Relaxed structures from a DFT study of gaseous In(SH)3; name: tris(sulfanyl)indium

They can include metastable forms and fragments. An ion may have rearranged or come apart. Learned potentials proposed many of the starting structures.

The neutral form of In(SH)3 (3 H, 1 In and 3 S atoms, singlet), relaxed in ωB97X-D3(BJ):
7
pbc="F F F"
In -0.003 -0.003 -0.006
S 2.092 -0.546 -0.937
H 2.291 0.684 -1.429
S -0.867 2.177 -0.247
H -1.985 1.905 0.441
S -1.234 -1.637 1.163
H -0.294 -2.58 1.016

The cation of In(SH)3 (3 H, 1 In and 3 S atoms, charge +1, doublet), relaxed in ωB97X-D3(BJ):
7
pbc="F F F"
In -0.401 -0.301 0.138
S 1.85 0.545 -0.206
H 1.88 0.135 -1.486
S -0.641 1.86 -0.95
H -0.483 2.534 0.203
S -1.646 -2.04 0.963
H -0.558 -2.734 1.338

The anion of In(SH)3 (3 H, 1 In and 3 S atoms, charge -1, doublet), relaxed in ωB97X-D3(BJ):
7
pbc="F F F"
In 0.511 0.295 0.981
S 2.118 -0.437 -0.787
H 1.639 0.484 -1.634
S -0.802 2.163 -0.036
H -1.894 1.39 -0.093
S -1.101 -1.595 1.258
H -0.471 -2.301 0.31
